Relaxed structures from a DFT study of these cases:
- N on O's site with added H near the interface of amorphous Al2O3 on bixbyite In2O3(001)
- N on O's site near the interface of amorphous Al2O3 on bixbyite In2O3(001)

They can include metastable forms and reference structures, such as a clean host or a free molecule. Learned potentials proposed many of the starting structures, and made any amorphous part.

A periodic cell (Al44In48NO137, charge +4, net moment 1 μB), relaxed in r2SCAN:
230
Lattice="10.1571 0 0 0 10.1571 0 0 0 26.5713" pbc="T T T"
O 6.729 4.127 0.045
O 2.148 4.557 0.159
O 3.92 9.343 0.304
In 0.204 4.956 0.979
In 2.652 7.726 0.956
In 0.232 9.795 1.049
In 7.977 2.717 1.148
In 2.771 2.772 1.156
In 5.318 5.403 1.152
In 7.639 7.717 1.157
In 5.281 0.499 1.27
O 9.344 1.23 2.059
O 1.231 6.411 2.11
O 6.349 9.08 2.121
O 4.273 3.981 2.181
O 4.016 6.753 2.298
O 1.74 9.137 2.395
O 3.687 1.308 2.522
O 8.84 4.16 2.458
O 6.775 6.294 2.477
O 9.105 8.644 2.452
O 6.546 1.724 2.571
O 1.432 3.62 2.58
In 7.864 0.117 3.301
In 2.699 5.219 3.277
In 10.037 2.692 3.637
In 0.512 7.746 3.624
In 5.533 7.726 3.627
In 4.959 2.655 3.721
In 2.685 0.147 3.954
In 7.825 5.223 3.999
O 4.038 8.72 4.724
O 8.784 1.276 4.83
O 1.385 1.715 4.798
O 6.474 3.677 4.784
O 9.134 6.811 4.771
O 6.821 9.191 4.826
O 3.691 4.134 4.868
O 1.764 6.348 4.857
O 4.125 1.334 5.25
O 9.242 4.037 5.227
O 6.358 6.439 5.204
O 1.279 9.115 5.181
In 5.258 9.966 6.148
In 0.188 0.507 6.166
In 2.719 2.706 6.175
In 7.807 2.705 6.159
In 5.253 4.902 6.171
In 0.179 5.601 6.171
In 2.7 7.795 6.163
In 7.79 7.783 6.153
O 6.357 1.373 7.142
O 4.136 6.449 7.148
O 9.233 9.13 7.15
O 1.296 4.072 7.156
O 6.824 4.138 7.525
O 8.773 6.38 7.533
O 3.67 9.212 7.532
O 1.736 1.306 7.569
O 9.135 1.748 7.591
O 4.04 3.667 7.646
O 6.453 8.759 7.585
O 1.382 6.87 7.651
In 7.791 0.181 8.294
In 2.715 5.269 8.326
In 5.611 2.732 8.695
In 0.479 2.757 8.673
In 4.924 7.78 8.666
In 9.977 7.806 8.718
In 7.784 5.268 9.035
In 2.71 0.195 9.061
O 6.45 6.842 9.832
O 6.889 1.329 9.875
O 4.066 1.754 9.944
O 9.124 3.697 9.863
O 1.689 4.248 9.91
O 3.699 6.333 9.923
O 8.715 9.241 9.887
O 1.34 8.821 10.014
O 1.258 1.45 10.317
O 6.361 4.082 10.291
O 9.216 6.473 10.306
O 4.128 9.133 10.271
In 5.386 0.469 11.101
In 2.678 2.873 11.143
In 2.74 7.737 11.164
In 0.015 10.125 11.164
In 7.771 2.772 11.265
In 0.131 4.939 11.265
In 5.283 5.624 11.255
In 7.784 7.786 11.255
O 4.131 4.022 12.221
O 6.371 9.142 12.203
O 1.253 6.57 12.315
O 9.147 1.422 12.379
O 3.293 0.916 12.515
O 6.307 1.807 12.582
O 8.751 4.168 12.643
O 6.789 6.4 12.626
O 9.261 8.785 12.591
N 2.44 10.155 12.616
O 1.384 3.732 12.699
O 4.009 6.906 12.676
In 7.732 0.125 13.409
In 2.677 5.372 13.455
In 5.042 2.955 13.841
In 10.014 2.817 13.905
In 0.261 7.564 13.935
In 5.5 7.761 13.935
In 7.823 5.32 14.17
O 3.738 4.29 14.852
O 6.906 9.046 14.887
In 2.342 10.102 14.879
O 8.748 6.993 14.967
O 4.125 9.091 15.045
O 6.707 3.634 15.089
O 1.867 6.639 15.114
O 0.549 9.249 15.098
O 8.558 1.201 15.185
O 5.635 1.394 15.192
O 1.008 1.617 15.221
O 9.343 4.211 15.342
O 5.988 6.127 15.267
Al 7.149 2.043 15.801
Al 7.897 8.153 15.992
Al 4.765 0.205 16.112
Al 9.879 0.332 16.149
Al 6.065 4.77 16.342
O 3.233 1.097 16.459
O 1.584 3.951 16.493
Al 3.191 4.689 16.466
Al 10.119 4.724 16.823
Al 1.714 7.039 16.841
Al 1.801 2.143 16.865
O 9.016 9.111 16.997
O 4.701 3.951 17.181
O 0.11 6.436 17.316
O 6.978 7.57 17.349
O 7.515 4.85 17.418
O 7.271 2.09 17.543
O 5.679 9.956 17.506
O 0.499 1.116 17.611
O 3.056 6.083 17.566
O 1.444 8.509 17.819
Al 9.81 8.135 18.344
O 9.762 3.897 18.428
Al 7.466 6.292 18.427
O 2.406 2.836 18.536
Al 7.998 3.411 18.516
Al 5.855 8.398 18.496
Al 6.516 0.842 18.721
Al 4.158 3.164 18.684
O 4.146 8.168 18.855
O 5.929 6.476 19.244
Al 2.543 8.741 19.201
Al 3.795 6.392 19.342
Al 0.693 0.714 19.355
O 4.972 1.745 19.377
O 8.753 6.97 19.445
Al 1.079 3.58 19.543
O 6.813 9.411 19.587
O 9.75 9.481 19.643
O 2.397 0.246 19.727
O 6.847 3.923 19.72
O 4.187 4.565 19.727
O 7.707 1.484 19.973
O 2.136 7.227 20.019
O 0.279 2.173 20.284
Al 5.88 5.283 20.639
O 1.815 4.719 20.663
Al 8.218 9.858 20.672
Al 3.933 0.964 20.786
Al 6.509 2.564 20.943
O 4.359 6.374 21.18
Al 8.479 6.814 21.264
Al 1.513 6.331 21.42
O 3.083 2.398 21.514
Al 3.61 4.185 21.517
O 5.574 1.191 21.718
Al 9.336 2.297 21.729
O 7.202 5.742 21.743
O 3.717 9.486 21.747
O 5.423 3.92 21.803
O 7.876 8.409 21.799
O 9.97 6.143 21.95
O 9.128 0.55 22.044
O 7.8 3.02 22.071
Al 3.982 7.74 22.204
O 0.232 3.392 22.657
O 2.328 7.309 22.7
O 1.461 0.912 22.955
Al 1.92 2.775 22.958
Al 6.856 4.21 23.108
O 2.848 4.425 23.096
Al 2.91 10.118 23.189
Al 10.132 0.028 23.413
Al 9.904 4.978 23.401
Al 6.987 8.331 23.359
Al 5.714 1.151 23.465
O 5.243 7.824 23.478
O 0.075 8.517 23.932
O 6.909 10.03 24.004
O 4.095 0.873 24.108
O 6.195 2.697 24.12
O 8.34 4.697 24.13
O 5.936 5.335 24.249
O 7.89 7.315 24.449
O 0.886 5.804 24.49
Al 1.729 7.583 24.471
O 2.542 9.214 24.599
O 1.778 2.968 24.723
O 9.496 1.03 24.79
Al 4.935 6.663 24.867
Al 2.504 4.769 24.952
O 3.204 6.65 25.221
Al 7.915 0.396 25.393
Al 7.448 5.681 25.377
Al 9.409 7.753 25.389
Al 0.517 2.155 25.603
O 4.325 4.38 25.606
Al 3.245 0.359 25.736
Al 5.562 2.999 25.73
O 6.044 6.806 26.299
O 0.899 7.99 26.273
O 8.589 9.166 26.308
O 6.883 1.37 26.407
O 1.623 1.04 26.542
O 4.285 1.87 26.454
O 9.689 3.215 26.544
O 8.818 6.32 26.534

A periodic cell (Al44In48NO137, charge +3), relaxed in r2SCAN:
230
Lattice="10.1571 0 0 0 10.1571 0 0 0 26.5713" pbc="T T T"
O 6.574 4.105 0.049
O 2.016 4.549 0.245
O 3.91 9.476 0.323
In 2.697 7.786 0.923
In 0.123 4.989 1.045
In 0.233 9.841 1.031
In 7.917 2.724 1.084
In 7.622 7.773 1.124
In 5.318 0.588 1.221
In 2.735 2.804 1.203
In 5.359 5.455 1.228
O 9.345 1.264 2.059
O 1.226 6.456 2.12
O 6.335 9.122 2.113
O 4.236 4.048 2.196
O 4.024 6.812 2.315
O 9.095 8.683 2.445
O 1.743 9.188 2.381
O 3.694 1.359 2.516
O 8.775 4.159 2.45
O 6.806 6.358 2.498
O 6.537 1.774 2.59
O 1.407 3.655 2.651
In 7.854 0.151 3.28
In 2.681 5.271 3.278
In 10.004 2.701 3.634
In 0.506 7.792 3.607
In 5.538 7.785 3.627
In 4.947 2.699 3.72
In 2.684 0.185 3.94
In 7.821 5.253 4.011
O 4.032 8.761 4.72
O 8.769 1.295 4.837
O 1.374 1.738 4.808
O 6.464 3.713 4.792
O 9.136 6.84 4.771
O 6.823 9.227 4.826
O 3.681 4.174 4.876
O 1.758 6.386 4.865
O 9.233 4.063 5.228
O 6.35 6.474 5.21
O 1.273 9.146 5.172
O 4.117 1.374 5.25
In 7.792 7.811 6.15
In 5.251 9.998 6.141
In 0.185 0.53 6.165
In 2.708 2.742 6.173
In 7.8 2.729 6.159
In 5.245 4.933 6.173
In 0.18 5.627 6.167
In 2.694 7.827 6.156
O 6.353 1.396 7.143
O 1.289 4.101 7.166
O 4.127 6.473 7.151
O 9.237 9.151 7.155
O 6.821 4.16 7.525
O 8.773 6.402 7.534
O 3.663 9.239 7.502
O 1.731 1.333 7.585
O 9.133 1.768 7.595
O 1.381 6.894 7.649
O 6.453 8.782 7.577
O 4.034 3.701 7.651
In 7.789 0.197 8.288
In 2.711 5.305 8.346
In 0.484 2.771 8.68
In 5.605 2.755 8.691
In 4.929 7.79 8.655
In 9.984 7.82 8.722
In 7.79 5.279 9.035
In 2.722 0.203 9.051
O 6.453 6.841 9.824
O 6.899 1.349 9.868
O 4.067 1.771 9.925
O 9.129 3.706 9.863
O 1.696 4.243 9.912
O 3.68 6.374 9.949
O 8.701 9.242 9.886
O 1.348 8.842 10.009
O 4.186 9.144 10.189
O 6.361 4.089 10.29
O 9.224 6.481 10.306
O 1.279 1.441 10.361
In 5.405 0.462 11.078
In 2.693 2.871 11.141
In 5.27 5.626 11.249
In 2.791 7.844 11.235
In 10.155 10.117 11.152
In 7.767 2.778 11.268
In 0.145 4.95 11.266
In 7.783 7.776 11.261
O 4.144 3.991 12.222
O 6.379 9.129 12.2
O 1.269 6.568 12.319
O 9.138 1.408 12.375
O 3.531 0.687 12.451
O 6.32 1.797 12.592
O 8.759 4.163 12.625
O 6.795 6.384 12.614
O 9.279 8.783 12.601
O 1.388 3.71 12.69
O 4.037 6.865 12.691
N 2.75 9.87 12.669
In 7.722 0.103 13.42
In 2.686 5.351 13.444
In 10.013 2.79 13.886
In 5.017 2.891 13.864
In 0.259 7.525 13.944
In 5.506 7.726 13.961
In 7.798 5.283 14.157
O 3.699 4.228 14.843
In 2.335 10.065 14.797
O 8.722 6.97 14.937
O 6.911 9.011 14.904
O 6.688 3.575 15.104
O 1.868 6.565 15.12
O 4.114 8.987 15.079
O 8.55 1.146 15.197
O 5.625 1.307 15.205
O 0.976 1.551 15.183
O 5.978 6.067 15.248
O 0.59 9.142 15.193
O 9.308 4.173 15.302
Al 7.13 1.98 15.805
Al 7.901 8.115 16.015
Al 4.75 0.109 16.136
Al 9.883 0.273 16.151
O 3.222 1.043 16.392
O 1.538 3.872 16.438
Al 6.066 4.738 16.352
Al 3.137 4.636 16.454
Al 1.803 2.079 16.813
Al 10.092 4.681 16.772
Al 1.653 7.008 16.832
O 9.009 9.081 17.027
O 4.683 3.93 17.149
O 0.043 6.393 17.247
O 7.508 4.813 17.429
O 6.98 7.507 17.355
O 7.238 2.021 17.549
O 0.524 1.062 17.595
O 2.891 5.965 17.614
O 5.599 9.848 17.575
O 1.448 8.423 17.907
O 9.738 3.834 18.358
Al 7.595 6.276 18.436
Al 9.83 8.146 18.396
O 2.436 2.789 18.465
Al 7.98 3.354 18.497
Al 4.181 3.12 18.649
Al 5.836 8.237 18.602
Al 6.497 0.757 18.736
O 4.106 7.933 18.914
Al 0.73 0.692 19.345
Al 2.571 8.682 19.289
O 4.981 1.713 19.382
Al 1.083 3.572 19.416
Al 3.374 6.184 19.447
O 6.191 6.546 19.409
O 8.885 6.95 19.465
O 6.807 9.358 19.617
O 2.438 0.226 19.726
O 6.875 3.872 19.729
O 4.278 4.526 19.678
O 9.755 9.498 19.652
O 7.713 1.438 19.984
O 0.32 2.177 20.238
O 2.066 7.296 20.237
O 1.879 4.867 20.276
Al 5.945 5.288 20.626
Al 8.225 9.811 20.689
Al 3.947 0.963 20.799
Al 6.514 2.538 20.947
O 4.28 6.269 21.202
Al 8.568 6.776 21.285
O 3.115 2.453 21.503
Al 3.709 4.211 21.461
Al 1.653 6.169 21.642
O 5.569 1.197 21.74
Al 9.319 2.264 21.655
O 7.315 5.654 21.741
O 5.459 3.925 21.811
O 7.897 8.358 21.817
O 3.742 9.489 21.763
O 9.162 0.527 22.029
O 10.051 6.099 22.008
O 7.793 2.945 22.096
Al 4 7.719 22.208
O 0.185 3.396 22.562
O 2.536 4.667 22.726
Al 1.864 2.842 22.846
O 2.393 7.363 22.834
O 1.492 0.963 22.922
Al 6.952 4.216 23.096
Al 2.932 10.145 23.2
Al 0.016 0.056 23.408
Al 9.948 4.961 23.43
Al 6.962 8.285 23.373
Al 5.746 1.17 23.492
O 5.23 7.743 23.492
O 0.106 8.549 23.941
O 6.919 10.014 23.991
O 4.114 0.918 24.107
O 6.186 2.728 24.148
O 8.421 4.651 24.181
O 6.11 5.391 24.153
O 7.95 7.328 24.444
Al 1.752 7.705 24.533
O 1.736 3.126 24.618
O 0.867 5.866 24.559
O 2.491 9.353 24.653
O 9.524 1.058 24.778
Al 4.851 6.409 24.89
Al 2.37 4.877 25.115
O 4.165 4.602 25.338
Al 7.48 5.738 25.32
Al 7.952 0.365 25.373
O 3.147 6.812 25.406
Al 9.449 7.752 25.39
Al 0.512 2.249 25.567
Al 5.324 3.272 25.578
Al 3.25 0.477 25.74
O 6.031 6.762 26.278
O 0.889 8.065 26.31
O 8.624 9.15 26.291
O 4.265 2.021 26.417
O 1.629 1.171 26.526
O 6.971 1.219 26.493
O 9.645 3.252 26.532
O 8.808 6.335 26.552

A periodic cell (Al44In48NO137, charge +2, net moment 1 μB), relaxed in r2SCAN:
230
Lattice="10.1571 0 0 0 10.1571 0 0 0 26.5713" pbc="T T T"
O 6.528 4.067 0.089
O 1.984 4.546 0.265
O 3.9 9.485 0.328
In 2.698 7.786 0.925
In 0.229 9.845 1.036
In 7.898 2.718 1.089
In 0.101 4.988 1.052
In 7.613 7.774 1.119
In 5.309 0.591 1.223
In 2.723 2.807 1.208
In 5.359 5.451 1.233
O 9.336 1.261 2.068
O 1.216 6.457 2.124
O 6.328 9.12 2.115
O 4.223 4.051 2.204
O 4.022 6.811 2.318
O 9.089 8.678 2.446
O 1.738 9.189 2.385
O 3.685 1.361 2.52
O 8.763 4.155 2.459
O 6.807 6.358 2.504
O 6.527 1.766 2.602
O 1.399 3.651 2.666
In 7.848 0.146 3.284
In 2.672 5.269 3.278
In 9.997 2.696 3.641
In 0.501 7.79 3.612
In 5.538 7.782 3.632
In 4.939 2.701 3.724
In 2.681 0.182 3.947
In 7.817 5.252 4.021
O 4.029 8.757 4.721
O 8.764 1.29 4.842
O 1.37 1.732 4.809
O 6.462 3.709 4.797
O 9.134 6.837 4.781
O 6.822 9.22 4.83
O 3.678 4.173 4.879
O 1.755 6.381 4.866
O 9.231 4.06 5.237
O 6.348 6.471 5.218
O 1.269 9.138 5.177
O 4.118 1.37 5.253
In 5.252 9.994 6.149
In 0.181 0.524 6.172
In 2.706 2.741 6.177
In 7.798 2.723 6.17
In 5.242 4.929 6.183
In 0.182 5.622 6.178
In 2.695 7.816 6.161
In 7.792 7.808 6.163
O 6.359 1.387 7.147
O 1.291 4.096 7.176
O 4.126 6.469 7.162
O 9.234 9.147 7.167
O 6.825 4.156 7.527
O 8.774 6.398 7.544
O 3.665 9.23 7.493
O 1.732 1.324 7.563
O 9.13 1.761 7.603
O 4.038 3.707 7.645
O 1.38 6.878 7.647
O 6.454 8.779 7.585
In 7.788 0.191 8.321
In 2.713 5.297 8.375
In 5.604 2.745 8.694
In 0.492 2.761 8.686
In 4.929 7.787 8.665
In 9.991 7.815 8.734
In 2.72 0.195 9.037
In 7.796 5.272 9.044
O 6.462 6.838 9.823
O 6.877 1.332 9.887
O 4.061 1.764 9.863
O 9.133 3.703 9.86
O 1.718 4.214 9.936
O 8.721 9.237 9.911
O 3.672 6.397 9.963
O 1.355 8.818 9.981
O 4.198 9.152 10.178
O 1.254 1.427 10.311
O 6.373 4.083 10.285
O 9.239 6.473 10.325
In 5.343 0.485 11.128
In 2.695 2.779 11.17
In 5.273 5.619 11.24
In 0.053 10.094 11.185
In 7.776 2.76 11.261
In 0.156 4.929 11.27
In 7.789 7.781 11.269
In 2.81 7.906 11.268
O 4.158 3.97 12.182
O 6.375 9.132 12.196
O 3.472 0.827 12.412
O 9.151 1.396 12.37
O 1.282 6.564 12.374
O 6.343 1.799 12.598
O 8.76 4.149 12.624
O 6.804 6.381 12.607
O 9.302 8.783 12.633
N 2.612 9.922 12.573
O 1.378 3.685 12.68
O 4.046 6.863 12.683
In 7.717 0.108 13.414
In 2.73 5.295 13.375
In 4.999 2.831 13.861
In 10.014 2.771 13.89
In 0.281 7.516 13.954
In 5.507 7.732 13.955
In 7.79 5.264 14.151
In 2.404 10.094 14.68
O 3.676 4.144 14.791
O 8.753 6.942 14.935
O 6.946 8.983 14.884
O 6.68 3.559 15.103
O 4.136 8.971 15.09
O 8.582 1.116 15.199
O 5.673 1.265 15.197
O 0.98 1.491 15.158
O 5.976 6.064 15.231
O 9.302 4.157 15.303
O 2.055 6.328 15.26
O 0.773 9.009 15.296
Al 7.162 1.969 15.8
Al 7.919 8.096 16.006
Al 4.757 0.101 16.133
Al 9.957 0.23 16.13
O 3.245 1.058 16.343
Al 6.033 4.73 16.334
Al 3.042 4.809 16.316
O 1.534 3.853 16.437
Al 1.832 2.08 16.796
Al 10.11 4.689 16.756
Al 1.663 7.055 16.858
O 9.04 9.067 16.995
O 4.607 4.014 17.106
O 0.046 6.413 17.219
O 7.478 4.825 17.416
O 6.988 7.524 17.355
O 7.24 2.031 17.547
O 0.55 1.053 17.575
O 5.595 9.857 17.583
O 2.854 5.985 17.68
O 1.439 8.434 17.969
O 9.729 3.858 18.346
Al 7.585 6.28 18.43
Al 9.823 8.157 18.402
O 2.417 2.764 18.475
Al 7.973 3.381 18.478
Al 4.149 3.164 18.595
Al 5.833 8.251 18.606
Al 6.484 0.779 18.738
O 4.108 7.955 18.937
Al 0.734 0.704 19.327
Al 2.575 8.69 19.333
O 4.968 1.754 19.36
Al 1.077 3.58 19.398
O 6.191 6.562 19.411
Al 3.359 6.182 19.455
O 8.884 6.953 19.459
O 6.801 9.376 19.619
O 9.739 9.521 19.643
O 2.434 0.239 19.742
O 6.886 3.893 19.728
O 4.275 4.529 19.678
O 7.701 1.45 19.992
O 0.304 2.187 20.22
O 1.867 4.874 20.268
O 2.078 7.306 20.281
Al 5.943 5.304 20.628
Al 8.218 9.828 20.686
Al 3.939 0.987 20.782
Al 6.508 2.56 20.942
O 4.287 6.269 21.206
Al 8.572 6.783 21.282
O 3.111 2.459 21.511
Al 3.71 4.21 21.453
Al 9.308 2.275 21.639
O 5.559 1.213 21.727
O 7.319 5.666 21.736
Al 1.66 6.162 21.657
O 5.459 3.936 21.811
O 7.899 8.368 21.81
O 3.74 9.495 21.76
O 9.16 0.538 22.026
O 10.055 6.11 22.014
O 7.786 2.954 22.1
Al 4.001 7.723 22.206
O 0.18 3.4 22.548
O 2.524 4.672 22.706
Al 1.857 2.853 22.844
O 1.491 0.972 22.927
O 2.405 7.358 22.853
Al 6.955 4.232 23.104
Al 2.934 10.154 23.195
Al 0.013 0.068 23.404
Al 9.96 4.965 23.429
Al 6.954 8.292 23.361
Al 5.742 1.183 23.482
O 5.229 7.746 23.489
O 0.118 8.564 23.942
O 6.913 10.023 23.982
O 4.112 0.931 24.103
O 6.184 2.731 24.154
O 8.438 4.661 24.183
O 6.133 5.399 24.162
O 7.963 7.361 24.436
Al 1.765 7.712 24.54
O 1.711 3.142 24.617
O 0.874 5.876 24.564
O 2.501 9.361 24.652
O 9.513 1.065 24.774
Al 4.848 6.373 24.887
Al 2.357 4.881 25.149
O 4.138 4.603 25.32
Al 7.492 5.78 25.282
Al 7.944 0.367 25.369
O 3.151 6.823 25.433
Al 9.459 7.771 25.388
Al 0.495 2.257 25.57
Al 5.3 3.287 25.568
Al 3.247 0.486 25.739
O 6.036 6.758 26.281
O 0.892 8.078 26.313
O 8.627 9.158 26.292
O 4.249 2.023 26.416
O 1.616 1.177 26.524
O 6.965 1.199 26.504
O 9.621 3.245 26.542
O 8.807 6.347 26.543

A periodic cell (Al44In48NO137, charge -1), relaxed in r2SCAN:
230
Lattice="10.1571 0 0 0 10.1571 0 0 0 26.5713" pbc="T T T"
O 6.548 4.011 0.131
O 1.946 4.518 0.19
O 3.864 9.418 0.331
In 2.64 7.722 0.925
In 0.087 4.936 1.035
In 7.871 2.667 1.146
In 7.585 7.714 1.143
In 0.196 9.796 1.075
In 2.702 2.8 1.189
In 5.295 5.395 1.189
In 5.258 0.536 1.259
O 9.299 1.213 2.097
O 1.176 6.414 2.121
O 6.296 9.07 2.125
O 4.19 4.006 2.222
O 3.982 6.761 2.296
O 1.708 9.132 2.403
O 3.636 1.323 2.528
O 8.745 4.127 2.477
O 6.75 6.297 2.499
O 9.056 8.629 2.461
O 6.484 1.711 2.627
O 1.36 3.62 2.639
In 7.812 0.1 3.33
In 2.64 5.226 3.304
In 0.47 7.737 3.648
In 9.972 2.669 3.677
In 5.495 7.73 3.652
In 4.898 2.663 3.76
In 2.645 0.141 3.979
In 7.773 5.212 4.046
O 3.985 8.706 4.729
O 1.339 1.7 4.815
O 6.428 3.667 4.82
O 9.086 6.797 4.79
O 6.769 9.171 4.841
O 8.73 1.264 4.86
O 3.643 4.131 4.896
O 1.718 6.344 4.863
O 6.302 6.426 5.222
O 1.232 9.103 5.195
O 4.082 1.323 5.263
O 9.195 4.023 5.251
In 0.143 0.493 6.223
In 2.674 2.702 6.227
In 7.764 2.691 6.232
In 5.206 4.894 6.243
In 0.141 5.577 6.223
In 2.657 7.772 6.212
In 7.738 7.771 6.209
In 5.217 9.958 6.202
O 6.323 1.361 7.172
O 1.259 4.045 7.201
O 4.088 6.44 7.194
O 9.163 9.119 7.156
O 8.715 6.359 7.543
O 3.629 9.211 7.51
O 1.708 1.282 7.557
O 9.106 1.73 7.634
O 6.791 4.129 7.555
O 1.319 6.804 7.621
O 6.398 8.747 7.614
O 4.014 3.669 7.667
In 7.742 0.167 8.408
In 2.671 5.257 8.45
In 0.49 2.708 8.765
In 5.564 2.714 8.784
In 4.843 7.806 8.755
In 9.941 7.794 8.759
In 2.664 0.172 9.094
In 7.758 5.261 9.102
O 6.401 6.839 9.832
O 1.337 8.768 9.791
O 6.784 1.299 9.935
O 3.999 1.756 9.919
O 9.107 3.679 9.865
O 8.72 9.229 9.932
O 1.704 4.138 9.984
O 3.615 6.413 9.975
O 1.237 1.391 10.324
O 6.357 4.082 10.31
O 9.18 6.447 10.322
O 4.105 9.179 10.274
In 5.172 0.556 11.326
In 7.792 2.729 11.284
In 0.135 4.888 11.312
In 5.238 5.633 11.298
In 7.7 7.816 11.276
In 2.67 7.877 11.331
In 0.143 10.001 11.334
In 2.664 2.687 11.353
O 4.121 4.061 12.175
O 6.23 9.152 12.241
O 1.217 6.381 12.349
O 9.17 1.399 12.379
O 6.423 1.843 12.621
O 6.807 6.378 12.613
O 8.994 8.784 12.646
N 1.645 9.197 12.643
O 8.762 4.134 12.661
O 4.041 6.878 12.703
O 3.654 1.362 12.845
O 1.37 3.63 12.785
In 7.654 0.159 13.419
In 2.723 5.293 13.406
In 4.938 2.795 13.835
In 0.401 7.817 13.758
In 9.996 2.73 13.943
In 5.495 7.787 13.942
In 2.536 0.061 14.214
In 7.911 5.357 14.163
O 3.924 4.363 14.847
O 8.961 7.022 14.902
O 6.969 8.997 14.886
O 4.148 9.115 15.041
O 1.099 1.443 15.14
O 6.747 3.613 15.068
O 8.699 1.153 15.206
O 5.812 1.306 15.183
O 6.15 6.208 15.275
O 2.139 6.308 15.276
O 9.38 4.191 15.381
O 1.109 8.92 15.519
Al 7.274 2.042 15.78
Al 7.995 8.107 15.934
Al 0.004 0.193 16.123
Al 4.758 0.246 16.079
Al 5.994 4.758 16.214
Al 3.099 5.015 16.308
O 3.386 1.287 16.396
O 1.659 3.936 16.475
Al 1.697 7.407 16.643
Al 1.91 2.141 16.775
Al 0.102 4.822 16.759
O 9.109 9.095 16.942
O 4.647 4.126 17.175
O 0.178 6.547 17.265
O 7.453 4.904 17.369
O 7.035 7.657 17.35
O 5.647 10.012 17.524
O 0.607 1.124 17.572
O 7.341 2.114 17.552
O 3.043 6.277 17.616
O 1.427 8.581 18.034
Al 9.834 8.134 18.343
Al 8.016 3.535 18.407
O 9.788 3.999 18.383
Al 7.446 6.331 18.378
Al 5.864 8.461 18.462
O 2.408 2.827 18.559
Al 4.135 3.227 18.59
Al 6.539 0.885 18.704
O 4.192 8.243 18.967
O 5.931 6.499 19.234
Al 0.725 0.713 19.297
Al 3.811 6.425 19.297
Al 2.579 8.763 19.321
O 5.009 1.84 19.397
O 8.754 6.971 19.428
Al 1.079 3.598 19.483
O 6.824 9.436 19.572
O 9.723 9.519 19.647
O 6.912 3.929 19.709
O 4.197 4.58 19.72
O 2.422 0.288 19.803
O 7.7 1.459 20.043
O 2.207 7.259 20.144
O 0.261 2.182 20.22
O 1.804 4.722 20.647
Al 5.894 5.28 20.601
Al 8.208 9.868 20.665
Al 3.93 1.014 20.777
Al 6.485 2.57 20.912
O 4.382 6.345 21.211
Al 8.49 6.827 21.233
O 3.089 2.43 21.546
Al 3.615 4.224 21.495
Al 1.551 6.313 21.461
Al 9.295 2.287 21.642
O 5.548 1.21 21.741
O 7.248 5.718 21.692
O 5.434 3.928 21.787
O 7.839 8.405 21.799
O 3.731 9.484 21.779
O 9.132 0.549 22.05
O 9.989 6.175 21.951
O 7.771 2.988 22.091
Al 3.992 7.723 22.22
O 0.202 3.394 22.587
O 2.35 7.304 22.764
O 1.462 0.934 22.948
Al 1.888 2.806 22.923
Al 6.895 4.23 23.079
O 2.795 4.471 23.078
Al 2.916 10.143 23.192
Al 10.137 0.05 23.409
Al 9.932 4.983 23.367
Al 6.913 8.304 23.357
Al 5.706 1.18 23.486
O 5.196 7.758 23.531
O 0.093 8.539 23.932
O 6.875 10.021 24
O 4.083 0.906 24.125
O 8.404 4.691 24.128
O 6.149 2.725 24.166
O 6.091 5.392 24.152
O 7.933 7.372 24.423
O 0.866 5.837 24.496
Al 1.735 7.638 24.491
O 2.495 9.291 24.622
O 1.693 2.998 24.695
O 9.471 1.014 24.797
Al 4.837 6.366 24.908
Al 2.409 4.778 25.028
Al 7.474 5.787 25.251
Al 7.901 0.334 25.396
O 3.131 6.771 25.354
Al 9.432 7.76 25.389
Al 0.451 2.181 25.615
Al 5.319 3.223 25.635
O 4.202 4.596 25.556
Al 3.207 0.421 25.746
O 6.041 6.741 26.28
O 0.87 8.032 26.296
O 8.595 9.126 26.313
O 4.223 1.959 26.435
O 6.915 1.17 26.521
O 8.789 6.321 26.518
O 1.573 1.086 26.558
O 9.574 3.182 26.562
